Relaxed point defects in InCdPS (I212121)

Each is one defect in a periodic cell, named by the atoms that it adds and removes. Nearby atoms may have rearranged, and its site needn't be the most stable one. Unless it was free, the lattice is the bulk crystal's, which may come from another functional.

Cd in place of one P atom (Cd13In12P11S12, charge +5), relaxed in r2SCAN:
48
Lattice="8.8052 2.9185 5.9957 8.8052 -2.9185 -5.9957 0 11.6741 0" pbc="T T T"
P 8.876 4.407 -4.607
In 7.466 3.155 -3.054
In 10.172 5.819 -3.044
Cd 7.376 -0.065 -2.913
In 10.825 0.427 -2.637
In 6.953 8.156 -2.616
S 11.701 4.298 -1.653
P 8.831 1.454 -1.56
S 5.897 4.403 -1.572
S 5.793 10.16 -1.64
P 14.643 1.375 -1.506
P 2.88 1.544 -1.486
P 14.671 7.245 -1.518
P 3.009 7.305 -1.527
P 8.903 7.307 -1.479
S 11.824 10.177 -1.547
Cd 15.858 3.206 -0.448
Cd 1.712 11.409 -0.314
Cd 13.076 5.896 -0.178
Cd 4.501 2.819 -0.072
Cd 16.126 8.629 -0.053
Cd 1.55 5.924 -0.04
Cd 7.375 5.888 -0.004
Cd 10.342 8.716 0.036
Cd 10.326 3 0.082
Cd 13.247 11.713 0.089
Cd 4.236 8.605 0.209
Cd 7.48 11.732 0.233
P 11.643 1.384 1.43
P 5.888 1.465 1.468
S 3.075 4.414 1.461
S 8.76 4.365 1.538
P 11.723 7.182 1.454
P 5.953 7.329 1.46
S 14.603 10.064 1.505
S 14.721 4.331 1.592
S 8.887 10.155 1.562
S 2.879 10.284 1.598
In 12.849 2.94 2.914
In 4.601 5.872 2.938
In 7.268 2.896 2.974
In 10.272 5.828 2.951
In 13.026 8.626 2.981
In 7.288 8.79 2.97
In 10.341 11.62 3.022
In 4.572 11.654 2.962
S 8.868 7.363 4.418
S 8.761 13.082 4.417

Cd in place of one P atom (Cd13In12P11S12, charge -1), loosely relaxed in r2SCAN:
48
Lattice="8.8052 2.9185 5.9957 8.8052 -2.9185 -5.9957 0 11.6741 0" pbc="T T T"
P 8.777 4.392 -4.475
Cd 8.775 -1.522 -4.361
In 4.481 -0.018 -3.029
In 7.461 2.875 -2.974
In 13.172 8.734 -2.973
In 10.281 0.129 -2.937
In 10.114 5.879 -2.948
In 7.301 8.604 -2.816
P 3.065 1.504 -1.616
P 14.616 1.438 -1.512
S 5.853 4.321 -1.54
S 11.756 4.441 -1.537
P 2.923 7.313 -1.492
P 14.664 7.279 -1.537
P 8.853 1.558 -1.381
S 5.773 10.189 -1.394
S 11.817 10.252 -1.444
P 8.755 7.168 -1.306
Cd 1.166 0.333 -0.54
Cd 16.569 2.637 -0.541
Cd 7.334 0.088 -0.034
Cd 1.465 5.954 0.033
Cd 10.333 8.651 -0.039
Cd 16.062 8.663 0.04
Cd 4.344 2.879 0.064
Cd 10.293 2.968 0.075
Cd 7.227 5.811 0.113
Cd 13.42 5.753 0.054
Cd 4.178 8.811 0.127
Cd 13.268 11.722 0.124
P 11.849 7.225 1.401
P 5.78 1.378 1.48
P 11.776 1.518 1.516
S 14.977 4.158 1.475
P 5.806 7.394 1.481
S 8.869 10.235 1.466
S 3.023 4.529 1.554
S 14.579 10.077 1.638
S 2.653 10.419 1.555
S 8.743 4.348 1.679
In 10.433 5.842 2.893
In 7.271 8.853 2.889
In 10.39 11.668 2.946
In 7.123 2.832 2.981
In 4.509 5.93 3.029
In 13.058 8.667 3.052
S 8.929 7.442 4.249
S 8.713 13.015 4.34

Cd in place of one P atom (Cd13In12P11S12, charge -3), loosely relaxed in r2SCAN:
48
Lattice="8.8052 2.9185 5.9957 8.8052 -2.9185 -5.9957 0 11.6741 0" pbc="T T T"
Cd 8.583 -1.398 -4.831
P 8.815 4.41 -4.481
In 10.318 -0.256 -3.14
In 7.473 2.886 -2.998
In 7.448 8.744 -2.988
In 10.181 5.82 -2.929
P 8.877 1.372 -1.599
S 5.869 4.333 -1.551
P 14.634 1.557 -1.509
S 11.75 4.347 -1.534
P 2.887 7.289 -1.541
P 14.751 7.285 -1.497
P 2.901 1.398 -1.429
P 8.791 7.207 -1.413
S 5.778 10.249 -1.443
S 11.914 10.18 -1.354
Cd 16.059 3.242 -0.188
Cd 7.286 0.184 -0.071
Cd 4.395 8.625 -0.05
Cd 10.247 2.762 -0.037
Cd 4.349 2.866 0.019
Cd 7.357 5.786 0.049
Cd 1.424 5.926 -0.01
Cd 13.146 5.985 -0.047
Cd 10.26 8.682 -0.016
Cd 16.158 8.731 0.023
Cd 13.347 0.105 0.127
Cd 1.593 11.554 0.193
S 8.785 10.297 1.425
P 5.851 1.5 1.538
P 11.78 1.503 1.522
S 2.95 4.478 1.48
S 14.589 4.548 1.549
P 11.647 7.245 1.518
P 5.886 7.267 1.453
S 8.816 4.288 1.608
S 14.608 10.066 1.623
S 3.092 10.068 1.716
In 7.238 8.844 2.835
In 4.459 5.842 2.937
In 10.329 11.697 2.943
In 13.155 2.974 3.03
In 10.328 5.759 3.05
In 13.058 8.668 3.01
In 7.226 2.941 3.083
In 4.531 11.699 3.084
S 8.829 7.484 4.227
S 8.83 13.127 4.433

Cd in place of one P atom (Cd13In12P11S12, charge +2, atomic moments summing to 0.5 μB), relaxed in r2SCAN:
48
Lattice="8.8052 2.9185 5.9957 8.8052 -2.9185 -5.9957 0 11.6741 0" pbc="T T T"
Cd 8.792 -1.468 -4.496
P 8.777 4.399 -4.468
In 10.149 5.826 -2.953
In 10.396 0.261 -2.944
In 7.425 2.965 -2.947
In 7.142 8.527 -2.933
S 11.727 10.259 -1.556
P 8.78 1.465 -1.471
P 2.92 1.559 -1.459
S 5.849 4.391 -1.532
S 11.726 4.392 -1.529
P 2.925 7.336 -1.465
P 8.785 7.33 -1.481
P 14.638 7.287 -1.464
S 5.825 10.216 -1.543
P 14.664 1.411 -1.438
Cd 1.733 11.418 -0.288
Cd 15.875 3.194 -0.245
Cd 7.326 0.04 0.008
Cd 10.248 2.891 0.014
Cd 7.293 5.922 0.013
Cd 13.17 5.907 0.038
Cd 10.258 8.731 0.004
Cd 16.088 8.663 0.039
Cd 13.14 0.074 0.076
Cd 4.441 2.883 0.062
Cd 1.48 5.981 0.054
Cd 4.375 8.702 0.069
P 5.877 1.445 1.513
P 11.691 1.507 1.529
S 3.065 4.522 1.547
P 5.899 7.35 1.529
P 11.67 7.277 1.503
S 14.507 10.095 1.545
S 8.756 4.388 1.565
S 14.673 4.384 1.627
S 8.81 10.238 1.557
S 2.888 10.255 1.626
In 7.249 2.923 2.991
In 13.08 2.931 3.034
In 10.276 5.837 2.987
In 7.259 8.84 2.997
In 4.496 11.713 3.048
In 10.348 11.659 2.991
In 4.547 5.922 3.06
In 13.009 8.686 3.064
S 8.751 13.093 4.45
S 8.827 7.373 4.47

Cd in place of one P atom (Cd13In12P11S12, charge +4, atomic moments summing to 0.5 μB), relaxed in r2SCAN:
48
Lattice="8.8052 2.9185 5.9957 8.8052 -2.9185 -5.9957 0 11.6741 0" pbc="T T T"
P 8.841 4.4 -4.551
Cd 7.648 -0.345 -3.245
In 7.426 3.092 -3.023
In 10.191 5.809 -3.014
In 7.215 8.458 -2.876
In 10.694 0.364 -2.684
P 8.726 1.396 -1.556
S 11.709 4.309 -1.595
S 5.878 4.405 -1.551
S 5.792 10.217 -1.586
P 14.652 1.37 -1.507
P 2.873 1.543 -1.467
P 2.957 7.315 -1.509
P 8.878 7.311 -1.494
P 14.663 7.252 -1.494
S 11.792 10.186 -1.54
Cd 15.929 3.107 -0.35
Cd 1.691 11.421 -0.281
Cd 13.136 5.866 -0.089
Cd 4.483 2.827 -0.037
Cd 10.27 2.912 0.038
Cd 1.507 5.931 -0.015
Cd 7.316 5.937 -0.021
Cd 16.117 8.644 -0.023
Cd 10.323 8.678 0.041
Cd 13.217 0.049 0.075
Cd 4.302 8.658 0.115
Cd 7.337 11.636 0.121
P 11.666 1.421 1.465
P 5.894 1.458 1.481
S 3.042 4.42 1.499
S 8.768 4.393 1.506
P 11.765 7.229 1.487
P 5.909 7.34 1.485
S 14.632 10.131 1.524
S 8.845 10.166 1.547
S 14.723 4.318 1.624
S 2.891 10.274 1.603
In 10.301 5.834 2.944
In 7.286 2.915 2.956
In 12.929 2.938 2.981
In 4.573 5.877 2.982
In 13.069 8.707 3.013
In 7.273 8.788 2.989
In 10.326 11.626 2.994
In 4.556 11.664 2.988
S 8.856 7.339 4.43
S 8.756 13.09 4.421

Cd in place of one P atom (Cd13In12P11S12, charge -2, atomic moments summing to 0.5 μB), loosely relaxed in r2SCAN:
48
Lattice="8.8052 2.9185 5.9957 8.8052 -2.9185 -5.9957 0 11.6741 0" pbc="T T T"
Cd 8.658 -1.532 -4.784
P 8.806 4.41 -4.477
In 10.205 -0.128 -3.087
In 7.472 2.915 -2.969
In 10.144 5.86 -2.934
In 7.358 8.765 -2.925
In 13.277 8.775 -2.935
P 3.029 1.472 -1.528
P 8.858 1.455 -1.508
P 14.614 1.481 -1.503
S 5.874 4.348 -1.535
S 11.745 4.392 -1.539
P 2.912 7.288 -1.511
P 14.71 7.296 -1.503
P 8.762 7.235 -1.399
S 5.758 10.242 -1.398
S 11.838 10.209 -1.426
Cd 16.13 3.091 -0.297
Cd 1.587 -0.051 -0.165
Cd 7.305 0.153 -0.041
Cd 10.276 2.841 0.004
Cd 1.456 5.935 0.024
Cd 13.225 5.917 0
Cd 4.332 8.665 0.046
Cd 10.29 8.668 -0.03
Cd 16.119 8.712 0.042
Cd 4.383 2.888 0.061
Cd 7.33 5.83 0.071
Cd 13.29 11.714 0.113
S 8.815 10.262 1.447
P 5.848 1.466 1.539
P 11.782 1.494 1.513
S 14.741 4.421 1.515
S 2.962 4.474 1.52
P 11.702 7.239 1.494
P 5.866 7.299 1.499
S 8.796 4.317 1.632
S 14.588 10.068 1.635
S 2.931 10.206 1.635
In 7.253 8.852 2.88
In 10.372 11.653 2.934
In 13.218 2.935 2.985
In 10.352 5.785 3.011
In 4.459 5.853 2.979
In 13.061 8.664 3.03
In 7.226 2.907 3.063
S 8.862 7.463 4.268
S 8.806 13.049 4.379

Cd in place of one In atom (Cd13In11P12S12, charge -1), relaxed in r2SCAN:
48
Lattice="8.8052 2.9185 5.9957 8.8052 -2.9185 -5.9957 0 11.6741 0" pbc="T T T"
P 8.81 -1.451 -4.497
P 8.805 4.366 -4.502
In 10.2 -0.005 -2.976
In 7.425 2.918 -3
In 10.197 5.836 -3.023
In 7.432 8.755 -2.999
S 5.869 4.396 -1.587
S 11.744 4.373 -1.562
S 5.878 10.206 -1.551
P 2.935 1.461 -1.479
P 8.807 1.467 -1.501
P 14.684 1.456 -1.497
P 2.937 7.286 -1.509
P 8.812 7.286 -1.502
P 14.675 7.282 -1.492
S 11.696 10.255 -1.521
Cd 1.462 0.038 0.009
Cd 7.334 0.095 0.012
Cd 13.185 0.064 -0.019
Cd 4.434 2.856 0.002
Cd 10.273 2.857 0.001
Cd 16.143 2.853 0.002
Cd 1.47 5.895 -0.002
Cd 7.337 5.903 -0.006
Cd 13.238 5.895 -0.008
Cd 4.381 8.688 0.013
Cd 10.272 8.712 -0.014
Cd 16.136 8.657 -0.018
P 5.869 1.467 1.487
P 11.741 1.463 1.506
P 5.878 7.295 1.495
P 11.74 7.288 1.476
S 2.888 10.17 1.516
S 14.684 10.222 1.548
S 2.942 4.38 1.56
S 8.822 4.392 1.556
S 14.676 4.357 1.584
S 8.8 10.208 1.566
In 7.236 2.91 2.961
In 13.118 2.909 3.025
In 4.497 5.835 2.997
In 10.377 5.834 2.997
In 7.239 8.76 3.03
In 13.119 8.762 2.966
Cd 4.465 11.669 2.993
In 10.345 11.67 2.997
S 8.822 7.281 4.436
S 8.799 13.136 4.424

In in place of one S atom (Cd12In13P12S11, charge +1), loosely relaxed in r2SCAN:
48
Lattice="8.8052 2.9185 5.9957 8.8052 -2.9185 -5.9957 0 11.6741 0" pbc="T T T"
P 8.744 -1.419 -4.452
P 8.882 4.389 -4.541
In 7.457 3.003 -3.051
In 10.158 -0.007 -2.988
In 10.178 5.838 -2.978
In 7.401 8.735 -3.014
In 13.152 2.789 -2.931
In 4.322 5.898 -2.941
In 13.307 8.707 -2.926
S 5.882 4.36 -1.558
S 5.731 10.137 -1.62
S 11.769 10.242 -1.557
P 14.644 1.426 -1.462
P 8.885 1.578 -1.511
S 11.739 4.417 -1.524
P 14.73 7.247 -1.474
P 8.74 7.272 -1.478
P 2.89 7.357 -1.517
P 3.004 1.502 -1.435
Cd 7.028 0.286 -0.586
Cd 10.433 8.526 -0.189
Cd 16.101 2.87 -0.003
Cd 1.5 5.86 -0.047
Cd 7.314 5.854 0.042
Cd 16.209 8.704 -0.025
Cd 1.536 0.191 0.131
Cd 4.553 2.792 0.065
Cd 10.302 2.938 0.078
Cd 13.205 5.938 0.068
Cd 4.309 8.661 0.076
Cd 13.25 11.702 0.081
P 11.818 1.541 1.471
S 2.922 4.248 1.524
P 5.647 7.061 1.463
P 6.098 1.299 1.599
S 8.837 4.418 1.624
S 14.716 4.432 1.573
P 11.725 7.353 1.565
S 2.942 10.248 1.624
S 14.705 10.159 1.568
In 8.089 10.839 1.929
In 7.038 8.485 2.886
In 13.106 3.003 2.959
In 10.381 11.89 3.023
In 7.344 2.968 3.099
In 10.373 5.874 3.084
S 8.75 7.291 4.427
S 8.864 13.316 4.631

In in place of one S atom (Cd12In13P12S11, charge +3), relaxed in r2SCAN:
48
Lattice="8.8052 2.9185 5.9957 8.8052 -2.9185 -5.9957 0 11.6741 0" pbc="T T T"
P 8.77 -1.47 -4.496
P 8.851 4.366 -4.534
In 7.434 2.957 -3.054
In 10.154 -0.019 -3.032
In 13.187 2.854 -2.999
In 4.392 5.848 -2.967
In 10.146 5.815 -2.973
In 7.426 8.741 -3.007
In 13.157 8.739 -3.027
P 8.877 1.543 -1.55
S 11.766 4.428 -1.553
S 5.789 10.169 -1.614
S 11.756 10.254 -1.58
P 2.976 1.433 -1.497
P 14.641 1.491 -1.489
S 5.911 4.359 -1.544
P 8.75 7.277 -1.479
P 14.716 7.359 -1.534
P 2.99 7.245 -1.437
Cd 7.079 0.296 -0.474
Cd 10.458 8.532 -0.232
Cd 13.267 0.025 0.008
Cd 1.49 0.128 0.036
Cd 4.459 2.833 -0.044
Cd 16.117 2.84 0.03
Cd 10.293 2.917 0.001
Cd 1.523 5.852 0.049
Cd 7.353 5.857 0.04
Cd 13.177 5.93 0.061
Cd 4.373 8.733 0.058
Cd 16.193 8.73 0.074
P 11.77 1.468 1.412
S 2.965 4.269 1.531
S 14.679 4.415 1.528
P 5.789 7.211 1.47
P 11.735 7.378 1.537
P 5.982 1.363 1.575
S 8.854 4.403 1.571
S 2.88 10.206 1.565
S 14.692 10.203 1.561
In 7.81 11.217 2.528
In 13.113 2.938 2.921
In 7.287 3.058 3.023
In 10.408 5.835 3.01
In 10.627 11.762 3.1
In 6.981 8.317 3.286
S 8.815 13.178 4.433
S 8.849 7.259 4.491

In in place of one S atom (Cd12In13P12S11, charge -1), loosely relaxed in r2SCAN:
48
Lattice="8.8052 2.9185 5.9957 8.8052 -2.9185 -5.9957 0 11.6741 0" pbc="T T T"
P 8.852 4.386 -4.631
P 8.734 -1.481 -4.437
In 10.193 0.039 -3.082
In 7.425 3.015 -3.107
In 10.216 5.796 -3.089
In 13.216 2.812 -2.955
In 7.365 8.655 -3.013
S 11.851 10.262 -1.742
P 8.86 1.585 -1.629
S 5.856 4.387 -1.611
S 11.723 4.399 -1.558
P 8.761 7.153 -1.574
S 5.83 10.187 -1.633
P 14.65 1.359 -1.497
P 2.981 1.524 -1.496
P 14.544 7.237 -1.38
P 3.062 7.399 -1.373
Cd 10.11 8.924 -0.447
Cd 7.61 -0.147 -0.341
Cd 1.558 5.87 -0.061
Cd 16.137 8.69 -0.092
Cd 13.162 0.034 0.042
Cd 1.485 0.18 0.035
Cd 4.608 2.721 0.01
Cd 10.281 2.862 0.018
Cd 15.985 2.784 0.099
Cd 7.297 5.894 0.059
Cd 12.894 6.106 0.116
Cd 4.54 8.697 0.154
P 6.17 1.249 1.397
P 11.8 1.541 1.513
S 3.006 4.273 1.467
S 14.599 4.527 1.51
P 11.377 7.597 1.531
S 14.635 10.148 1.527
S 2.962 10.262 1.544
S 8.825 4.381 1.595
P 5.837 7.175 1.646
In 8.856 10.101 1.691
In 4.632 11.628 2.934
In 7.294 2.865 2.997
In 13.149 3 2.969
In 13.042 8.809 3.032
In 10.302 5.9 3.063
In 10.446 11.776 3.094
In 7.195 8.599 3.212
S 8.842 13.241 4.547
S 8.783 7.146 4.671

In in place of one S atom (Cd12In13P12S11, charge -3), loosely relaxed in r2SCAN:
48
Lattice="8.8052 2.9185 5.9957 8.8052 -2.9185 -5.9957 0 11.6741 0" pbc="T T T"
P 8.807 4.475 -4.665
P 8.807 -1.532 -4.392
In 7.481 3.042 -3.124
In 10.174 5.828 -3.053
In 13.239 2.816 -2.961
In 10.116 -0.019 -2.884
In 7.428 8.708 -2.875
S 5.731 10.193 -1.665
P 8.697 1.563 -1.555
S 11.691 4.343 -1.571
S 5.93 4.403 -1.556
S 11.842 10.215 -1.634
P 14.682 1.406 -1.453
P 2.943 1.457 -1.46
P 3.04 7.335 -1.472
P 14.624 7.26 -1.512
P 8.909 7.26 -1.438
Cd 7.126 0.147 -0.138
Cd 1.477 5.925 -0.106
Cd 16.077 8.772 -0.132
Cd 1.47 0.054 0.044
Cd 10.22 2.8 0.002
Cd 4.297 3 0
Cd 13.2 5.838 -0.049
Cd 10.504 8.671 0.027
Cd 13.179 0.055 0.051
Cd 16.132 2.749 0.1
Cd 7.341 5.952 0.053
Cd 4.508 8.626 0.103
In 8.72 10.222 1.169
P 5.813 1.634 1.429
P 11.752 1.521 1.496
S 14.744 4.407 1.538
S 2.787 4.391 1.608
S 8.831 4.39 1.586
P 5.851 7.193 1.645
P 11.839 7.174 1.561
S 2.987 10.215 1.553
S 14.693 10.205 1.595
In 13.104 2.995 2.93
In 10.34 11.547 2.883
In 4.599 11.704 2.923
In 7.281 2.917 3.005
In 7.392 8.748 2.995
In 13.138 8.739 3.029
In 10.347 5.839 3.057
S 8.832 13.211 4.452
S 8.818 7.15 4.588

In in place of one S atom (Cd12In13P12S11, charge +2, atomic moments summing to 0.5 μB), relaxed in r2SCAN:
48
Lattice="8.8052 2.9185 5.9957 8.8052 -2.9185 -5.9957 0 11.6741 0" pbc="T T T"
P 8.759 -1.437 -4.472
P 8.868 4.382 -4.54
In 7.439 2.985 -3.062
In 10.161 -0.006 -3.012
In 13.185 2.826 -2.961
In 10.162 5.827 -2.972
In 4.358 5.875 -2.955
In 7.417 8.739 -3.012
In 13.246 8.719 -2.966
S 5.746 10.144 -1.625
S 11.768 10.253 -1.575
P 14.648 1.448 -1.478
P 2.991 1.472 -1.463
P 8.881 1.572 -1.54
S 5.902 4.369 -1.548
S 11.75 4.414 -1.536
P 2.936 7.299 -1.477
P 8.749 7.28 -1.476
P 14.708 7.313 -1.464
Cd 7.029 0.305 -0.586
Cd 10.465 8.525 -0.221
Cd 13.26 0.024 0.046
Cd 4.519 2.811 0.007
Cd 10.29 2.928 0.046
Cd 16.103 2.852 0.012
Cd 1.518 5.852 0.01
Cd 7.338 5.865 0.046
Cd 16.212 8.729 0.018
Cd 1.515 0.161 0.09
Cd 13.184 5.921 0.067
Cd 4.334 8.694 0.073
P 11.774 1.484 1.439
S 2.961 4.26 1.528
P 5.725 7.148 1.472
P 6.061 1.315 1.587
S 8.843 4.412 1.605
S 14.686 4.412 1.556
P 11.729 7.363 1.556
S 2.916 10.231 1.604
S 14.703 10.183 1.567
In 7.926 10.982 2.127
In 13.084 2.959 2.935
In 7.334 2.994 3.076
In 10.384 5.861 3.054
In 7.016 8.439 3.103
In 10.476 11.816 3.079
S 8.793 7.283 4.467
S 8.855 13.257 4.556

In in place of one S atom (Cd12In13P12S11, charge -2, atomic moments summing to 0.5 μB), loosely relaxed in r2SCAN:
48
Lattice="8.8052 2.9185 5.9957 8.8052 -2.9185 -5.9957 0 11.6741 0" pbc="T T T"
P 8.826 4.428 -4.657
P 8.78 -1.502 -4.411
In 7.46 3.041 -3.105
In 10.197 5.793 -3.076
In 10.154 0.004 -2.963
In 13.236 2.824 -2.954
In 7.412 8.689 -2.937
S 11.858 10.242 -1.682
P 8.794 1.591 -1.588
S 5.892 4.399 -1.581
S 11.71 4.364 -1.562
S 5.777 10.179 -1.64
P 14.662 1.395 -1.459
P 2.96 1.488 -1.474
P 8.833 7.186 -1.517
P 14.592 7.241 -1.456
P 3.024 7.365 -1.439
Cd 7.287 0.091 -0.263
Cd 10.381 8.704 -0.228
Cd 1.509 5.888 -0.088
Cd 16.089 8.733 -0.105
Cd 1.487 0.116 0.049
Cd 10.263 2.834 0.027
Cd 4.425 2.888 0.018
Cd 13.108 5.916 0.047
Cd 13.173 0.055 0.066
Cd 16.087 2.778 0.087
Cd 7.313 5.924 0.062
Cd 4.504 8.638 0.119
In 8.778 10.196 1.327
P 5.954 1.477 1.427
P 11.767 1.523 1.526
S 14.7 4.441 1.55
P 11.664 7.331 1.53
S 2.883 4.343 1.555
S 8.821 4.382 1.593
P 5.845 7.192 1.645
S 2.971 10.227 1.552
S 14.669 10.184 1.573
In 4.607 11.658 2.934
In 7.278 2.905 3.017
In 13.123 2.986 2.96
In 13.086 8.773 3.027
In 10.333 11.662 2.991
In 10.329 5.859 3.055
In 7.319 8.719 3.06
S 8.824 13.237 4.517
S 8.8 7.16 4.599

In in place of one P atom (Cd12In13P11S12, charge -2), loosely relaxed in r2SCAN:
48
Lattice="8.8052 2.9185 5.9957 8.8052 -2.9185 -5.9957 0 11.6741 0" pbc="T T T"
In 8.749 -1.441 -4.777
P 8.81 4.405 -4.488
In 10.239 -0.072 -2.993
In 7.458 2.92 -2.983
In 10.176 5.839 -2.955
In 7.409 8.752 -2.969
P 2.95 1.4 -1.484
P 8.851 1.494 -1.48
P 14.63 1.517 -1.519
S 5.85 4.344 -1.541
S 11.751 4.375 -1.545
P 2.906 7.283 -1.527
P 14.713 7.296 -1.509
P 8.773 7.219 -1.434
S 5.794 10.243 -1.448
S 11.851 10.199 -1.413
Cd 16.058 3.124 -0.15
Cd 7.294 0.154 -0.042
Cd 4.332 2.86 0.031
Cd 10.293 2.853 0.032
Cd 7.348 5.804 0.045
Cd 1.432 5.918 -0.007
Cd 13.162 5.974 -0.03
Cd 4.399 8.628 -0.023
Cd 10.255 8.67 -0.032
Cd 16.139 8.71 0.017
Cd 1.569 11.505 -0.009
Cd 13.317 0.066 0.081
S 8.799 10.268 1.449
P 5.836 1.488 1.525
P 11.8 1.483 1.507
S 2.944 4.467 1.521
P 5.894 7.276 1.473
P 11.662 7.26 1.513
S 8.807 4.325 1.622
S 14.63 4.521 1.55
S 14.619 10.093 1.611
S 3.043 10.098 1.653
In 7.249 8.828 2.884
In 10.372 11.66 2.921
In 13.189 2.954 3
In 10.347 5.779 3.047
In 4.467 5.852 2.955
In 13.073 8.684 3.005
In 4.49 11.693 3.046
In 7.222 2.922 3.053
S 8.821 7.434 4.288
S 8.804 13.046 4.35

In in place of one P atom (Cd12In13P11S12, charge -1, atomic moments summing to 0.5 μB), loosely relaxed in r2SCAN:
48
Lattice="8.8052 2.9185 5.9957 8.8052 -2.9185 -5.9957 0 11.6741 0" pbc="T T T"
In 8.79 -1.481 -4.732
P 8.799 4.399 -4.484
In 10.211 0.007 -2.955
In 7.46 2.925 -2.963
In 10.153 5.85 -2.953
In 13.259 8.774 -2.952
In 7.381 8.724 -2.933
P 3.019 1.464 -1.54
P 14.613 1.457 -1.517
S 5.855 4.345 -1.533
S 11.748 4.396 -1.545
P 2.92 7.289 -1.502
P 14.68 7.291 -1.507
S 5.804 10.224 -1.451
P 8.837 1.519 -1.432
P 8.771 7.228 -1.411
S 11.804 10.221 -1.449
Cd 1.566 -0.116 -0.259
Cd 16.105 3.053 -0.299
Cd 7.307 0.121 -0.024
Cd 10.293 2.896 0.048
Cd 1.461 5.929 0.026
Cd 13.232 5.898 0.011
Cd 4.346 8.685 0.031
Cd 10.286 8.659 -0.023
Cd 16.099 8.686 0.037
Cd 4.359 2.875 0.063
Cd 7.309 5.841 0.052
Cd 13.27 11.712 0.091
P 5.832 1.453 1.521
P 11.781 1.486 1.509
S 14.752 4.39 1.532
P 5.866 7.313 1.493
P 11.726 7.252 1.492
S 8.819 10.244 1.468
S 8.786 4.35 1.632
S 2.96 4.466 1.553
S 14.607 10.102 1.622
S 2.909 10.218 1.602
In 7.249 8.842 2.905
In 10.385 11.637 2.93
In 7.217 2.899 3.026
In 13.214 2.921 2.983
In 10.363 5.805 3.002
In 4.473 5.869 2.983
In 13.078 8.686 3.029
S 8.855 7.436 4.299
S 8.773 13.014 4.346

In in place of one Cd atom (Cd11In13P12S12, charge +1), loosely relaxed in r2SCAN:
48
Lattice="8.8052 2.9185 5.9957 8.8052 -2.9185 -5.9957 0 11.6741 0" pbc="T T T"
P 8.804 -1.457 -4.514
P 8.787 4.372 -4.509
In 10.219 0.01 -2.989
In 7.417 2.911 -2.997
In 10.154 5.821 -2.996
In 7.418 8.716 -2.995
S 5.863 4.361 -1.552
S 11.735 4.393 -1.574
S 5.89 10.214 -1.574
S 11.732 10.205 -1.558
P 8.806 1.448 -1.506
P 2.935 1.455 -1.482
P 14.653 1.456 -1.49
P 2.933 7.29 -1.486
P 8.809 7.292 -1.483
P 14.666 7.293 -1.496
In 1.464 0.093 0
Cd 7.357 0.052 0.001
Cd 13.19 0.056 0.006
Cd 4.418 2.861 0.036
Cd 10.263 2.869 -0.022
Cd 16.115 2.871 -0.024
Cd 1.459 5.899 0.004
Cd 7.315 5.898 -0.002
Cd 13.202 5.89 0.002
Cd 4.414 8.694 -0.025
Cd 10.273 8.685 0.023
Cd 16.113 8.69 0.014
P 5.89 1.445 1.499
P 11.717 1.466 1.486
P 5.862 7.31 1.493
P 11.741 7.276 1.509
S 2.894 10.26 1.507
S 2.937 4.379 1.555
S 8.798 4.376 1.561
S 14.666 4.361 1.572
S 8.813 10.219 1.576
S 14.661 10.213 1.566
In 7.236 2.944 2.995
In 13.129 2.881 2.987
In 4.484 5.849 2.995
In 10.32 5.845 2.994
In 13.114 8.741 3.012
In 7.249 8.761 2.996
In 4.496 11.689 3.01
In 10.379 11.662 2.997
S 8.798 7.297 4.443
S 8.838 13.179 4.491
